Relaxed point defects in Zr4N5 (C2/m)

Each is one defect in a periodic cell, named by the atoms that it adds and removes. Nearby atoms may have rearranged, and its site needn't be the most stable one. Unless it was free, the lattice is the bulk crystal's, which may come from another functional.

One interstitial Ga atom (GaN40Zr32), relaxed in r2SCAN with the lattice free:
73
Lattice="4.2538 6.435 -6.8162 -8.5076 0.0001 13.6323 10.757 -0.0001 0.1022" pbc="T T T"
N 12.066 6.421 -5.457
Zr 10.684 4.759 -4.602
N 3.97 4.86 -4.258
N 9.346 6.434 -4.203
N 5.869 3.155 -2.68
N 11.058 4.855 -2.536
Zr 4.323 4.812 -2.185
Zr 9.72 3.235 -2.026
N 2.957 6.426 -1.35
N 3.006 3.225 -1.319
N 8.339 1.622 -1.235
N 8.346 4.859 -1.191
Zr 1.467 4.836 -0.865
Zr 1.481 1.622 -0.834
Zr 6.835 3.247 -0.731
N 5.403 1.622 0.031
N 0.015 3.243 -0.019
N 5.389 4.845 0.013
Zr 3.991 0.01 0.807
Zr 9.356 1.622 0.838
Zr 3.991 3.234 0.807
Zr 9.325 4.832 0.886
N 2.44 4.822 1.216
N 2.478 1.622 1.264
N 7.813 3.258 1.359
Zr 1.144 0.012 2.129
Zr 1.144 3.232 2.129
Zr 6.527 1.622 2.229
Zr 6.43 4.921 2.215
N -0.254 1.622 2.517
N 5.092 3.245 2.613
N -0.284 4.819 2.558
N 1.449 0.001 4.215
N 1.449 3.243 4.215
N 6.786 1.622 4.306
N 6.804 4.824 4.28
Zr -0.014 1.622 4.627
Zr 0.069 4.867 4.631
Zr 5.378 0.008 4.729
Zr 5.378 3.236 4.729
N -1.296 3.254 5.466
N 4.063 1.622 5.6
N 4.092 4.82 5.625
Zr 2.517 0.038 6.044
Zr -2.834 1.622 6.002
Zr 2.517 3.207 6.044
Zr -2.787 4.844 5.951
Zr 2.581 6.432 6.085
N 1.055 1.622 6.674
N 1.135 4.835 6.829
N 6.475 0.012 6.871
N 6.475 3.232 6.871
Zr -0.283 0.029 7.57
Zr -0.283 3.215 7.57
Zr 4.984 1.622 7.717
Zr 5.072 4.847 7.703
N -1.814 4.857 8.033
N -1.816 1.622 8.075
N 3.49 0.062 8.172
N 3.49 3.182 8.172
Zr -3.188 0.003 8.85
Zr -3.188 3.241 8.85
Ga 2.337 1.622 9.224
N -4.585 1.622 9.366
N 0.71 0.135 9.498
N 0.71 3.109 9.498
Zr -0.986 1.622 10.233
N -2.639 0.089 10.953
N 2.643 1.622 11.143
Zr -4.224 1.622 11.43
Zr 1.213 0.009 11.607
N -5.502 0.019 12.314
N -8.493 0.001 13.613
